Relaxed structures from a DFT study of these cases:
- an N dangling bond (backed by three Si) with added H near the interface of Si3N4 on Si(111)
- an N dangling bond (backed by three Si) near the interface of Si3N4 on Si(111)

They can include metastable forms and reference structures, such as a clean host or a free molecule. Learned potentials proposed many of the starting structures, and made any amorphous part.

A periodic cell (H26N83Si172, charge -1), relaxed in HSE06:
281
Lattice="11.5491 0 0 0 13.3358 0 -0.9832 0.6514 26.3475" pbc="T T T"
Si 1.625 3.385 0.485
Si 7.452 6.499 0.452
Si 11.155 6.678 0.463
Si 3.626 6.927 0.556
Si 1.801 10.176 0.636
Si 11.23 0.308 0.709
Si 5.295 3.601 0.689
Si 5.747 10.201 0.744
Si 3.501 0.182 0.76
Si 9.337 10.232 0.924
Si 9.365 3.379 0.986
Si 7.501 0.194 1.129
Si 1.657 5.686 1.179
Si 11.332 8.998 1.241
Si 7.512 8.831 1.406
Si 3.71 9.105 1.44
Si 5.455 5.761 1.518
Si 1.581 12.392 1.475
Si 3.503 2.381 1.559
Si 7.274 2.483 1.598
Si 9.342 5.655 1.591
Si 5.482 12.407 1.55
Si 11.341 2.402 1.706
Si 9.439 12.422 1.785
Si 1.683 5.695 3.66
Si 11.339 9.017 3.704
Si 7.469 8.979 3.798
Si 3.647 9.056 3.801
Si 1.64 12.398 3.849
Si 3.57 2.394 3.904
Si 7.4 2.426 3.935
Si 9.365 5.716 3.927
Si 5.524 5.753 3.881
Si 5.497 12.42 3.886
Si 11.317 2.383 4.016
Si 9.437 12.395 4.067
Si 1.704 7.91 4.531
Si 3.578 4.625 4.629
Si 11.33 4.631 4.647
Si 9.418 7.952 4.624
Si 3.582 11.275 4.602
Si 7.433 11.252 4.594
Si 1.682 1.259 4.736
Si 5.497 1.296 4.709
Si 9.341 1.308 4.742
Si 7.428 4.63 4.71
Si 5.534 7.959 4.672
Si 11.342 11.212 4.676
Si 1.703 7.913 6.926
Si 3.598 11.279 6.946
Si -0.246 4.611 7.013
Si 3.596 4.605 7.017
Si 9.392 7.943 6.985
Si 5.522 7.959 7.024
Si -0.225 11.274 7.016
Si 7.421 11.281 6.968
Si 1.687 1.275 7.081
Si 5.52 1.296 7.057
Si 9.346 1.287 7.09
Si 7.45 4.621 7.053
Si 1.698 10.147 7.715
Si 9.36 10.179 7.709
Si 1.662 3.514 7.848
Si -0.225 6.828 7.759
Si 3.61 6.813 7.802
Si 7.444 6.846 7.789
Si 5.504 10.19 7.794
Si -0.255 13.517 7.837
Si 3.617 13.474 7.795
Si 5.538 3.518 7.864
Si 9.367 3.502 7.863
Si 7.413 13.492 7.863
Si 1.695 10.182 10.038
Si 9.355 10.183 10.031
Si -0.226 6.819 10.106
Si 7.421 6.832 10.137
Si 3.635 13.467 10.128
Si 1.65 3.521 10.226
Si 9.351 3.479 10.24
Si 3.631 6.787 10.171
Si 5.498 10.192 10.158
Si -0.25 13.555 10.208
Si 5.573 3.516 10.251
Si 7.403 13.487 10.256
Si -0.249 9.08 10.71
Si 3.615 2.362 10.834
Si 3.562 9.026 10.839
Si 7.448 9.069 10.834
Si 9.36 5.74 10.87
Si 1.697 12.398 10.876
Si 9.377 12.371 10.88
Si 1.686 5.756 11.014
Si -0.275 2.444 11.124
Si 5.554 5.731 11.114
Si 5.474 12.365 11.111
Si 7.45 2.35 11.166
Si -0.278 9.089 12.997
Si 3.61 2.362 13.131
Si 9.353 5.808 13.189
Si 3.473 9.05 13.153
Si 7.396 9.09 13.151
Si 9.382 12.354 13.202
Si 1.671 12.461 13.212
Si 1.771 5.809 13.402
Si 5.396 12.325 13.548
Si 7.472 2.308 13.642
Si -0.297 2.576 13.563
Si 5.599 5.749 13.562
Si 9.363 8.052 13.866
Si -0.201 11.262 13.886
Si 1.671 1.375 14.035
Si 5.433 8.111 14.014
Si 7.448 11.257 14.008
Si 3.646 4.49 14.086
Si 1.521 8.068 14.074
Si -0.26 5.04 14.209
Si 3.383 11.126 14.175
Si 9.535 1.068 14.303
Si 5.319 1.22 14.341
Si 7.638 4.656 14.343
H 7.632 11.053 15.476
N 9.672 8.223 15.579
N 5.394 8.746 15.623
N 0.144 11.229 15.619
N 1.967 1.456 15.737
N 3.539 3.886 15.684
H 7.087 2.15 15.799
N -0.553 5.872 15.817
N 1.025 8.437 15.785
N 2.994 10.463 15.81
N 9.84 13.58 15.855
N 8.1 4.797 16.031
H 9.357 9.109 15.959
N 4.788 1.241 16.061
H 6.16 8.426 16.209
Si 3.356 2.25 16.308
Si -0.434 7.618 16.306
Si 1.322 10.111 16.317
H 1.537 0.794 16.387
Si 4.301 9.6 16.645
H -0.287 3.191 16.708
Si 9.718 5.006 16.652
Si -0.589 12.397 16.663
N 7.154 2.251 16.809
N 10.285 3.391 16.874
N 7.04 13.013 17.248
Si 8.757 13.361 17.198
Si 7.107 3.941 17.263
Si 4.035 4.403 17.275
Si 5.944 1.151 17.385
N 5.64 4.632 17.488
H 3.25 7.627 17.504
H 8.184 7.883 17.524
H 3.501 12.384 17.562
H 2.002 5.422 17.669
N 5.205 10.592 17.703
N 9.667 11.911 17.665
N 0.645 13.059 17.723
N 3.662 8.512 17.784
N 3.275 2.887 17.883
N 2.942 5.538 18.027
N 10.834 8.156 18.025
N 0.98 10.403 18.009
Si 6.608 11.514 18.039
H 0.288 0.542 18.208
N 9.571 5.818 18.16
Si 9.636 2.715 18.303
N 9.361 1.044 18.432
Si 9.267 7.443 18.395
N 7.851 10.367 18.523
N 3.208 12.162 18.506
N 8.169 3.623 18.643
Si 1.548 11.934 18.71
N 5.134 1.436 19.005
H 10.008 5.362 18.952
Si 0.081 9.332 19.023
Si 9.244 11.214 19.141
H 0.161 3.453 19.203
Si 4.456 11.213 19.239
Si 4.435 8.406 19.298
Si 3.782 2.568 19.447
N 6.126 8.132 19.379
N -0.621 2.869 19.46
N 5.916 12.096 19.473
H 7.309 1.071 19.58
Si 3.085 5.584 19.739
Si 7.341 9.272 19.684
Si 8.676 0.669 19.948
H 1.76 1.528 19.958
N 8.473 7.785 19.986
N 10.341 10.134 19.994
N 3.706 7.136 20.133
Si 7.786 4.182 20.182
Si 5.555 13.592 20.198
N 4.07 4.175 20.264
N 6.612 5.432 20.297
N 1.178 8.982 20.326
N 4.115 9.825 20.264
N 8.618 12.333 20.318
N 1.467 11.961 20.439
N 2.473 2.009 20.497
N 1.536 6.098 20.534
Si 6.827 7.034 20.481
Si 2.203 7.682 20.822
H 9.076 7.883 20.808
N 9.283 4.522 20.933
Si 10.349 3.136 21.033
N 9.128 1.811 21.163
N 6.761 3.25 21.221
Si 5.508 4.429 21.221
N 7.225 9.948 21.217
N 4.327 12.846 21.162
Si 1.331 10.466 21.343
N 6.418 0.684 21.618
Si 2.751 12.481 21.627
Si 7.805 11.554 21.725
N 0.335 3.906 21.783
Si 10.211 10.043 21.777
Si 0.671 5.562 21.901
Si 7.534 1.929 21.962
Si 3.748 9.652 22.023
Si 2.104 1.976 22.21
N 6.542 7.377 22.153
N 2.68 10.901 22.32
N 2.721 8.246 22.369
Si 9.436 5.035 22.519
N -0.83 6.195 22.527
N 0.144 10.367 22.505
Si 6.604 9.008 22.561
N 9.181 11.137 22.588
Si 5.353 12.956 22.635
N 9.592 8.662 22.766
N 2.468 13.695 22.754
N 5.196 5.007 22.869
N 5.072 9.576 23.034
N 6.694 11.958 22.989
H 2.609 5.477 23.104
N 0.62 1.919 23.186
N 3.329 2.727 23.264
N 8.069 5.514 23.321
N 1.69 5.874 23.283
H 4.468 11.863 23.343
N 9.958 3.599 23.383
Si 6.473 6.128 23.382
Si 0.109 3.521 23.482
N 7.803 1.931 23.653
Si 10.48 7.46 23.657
Si 1.97 7.535 23.767
Si 8.886 9.914 23.784
N 4.986 0.657 24.019
Si 3.332 1.096 24.029
Si 4.408 3.874 24.006
Si 5.882 10.783 23.983
N 0.422 8.185 24.148
N 7.259 9.587 24.075
Si 0.179 9.919 24.169
Si 6.355 1.568 24.545
Si 9.119 2.661 24.565
Si 0.602 1.712 24.892
N 5.629 3.042 24.898
N 10.163 10.139 24.91
H 2.006 11.194 24.925
Si 8.365 5.696 25.001
H 3.891 8.009 24.951
N 9.693 6.859 25.141
N 0.635 3.49 25.159
H 6.315 3.724 25.21
N 6.749 6.451 25.156
N 2.964 7.656 25.163
N 1.125 10.819 25.249
N 10.362 1.469 25.339
H 3.358 5.579 25.326
H 10.13 11.076 25.292
H 4.877 12.23 25.272
N 2.171 0.998 25.378
N 3.876 4.713 25.394
N 5.173 11.273 25.458
N 8.561 4.035 25.589
H 7.615 13.327 25.57
H 8.154 11.266 25.843
N 7.099 0.815 25.854
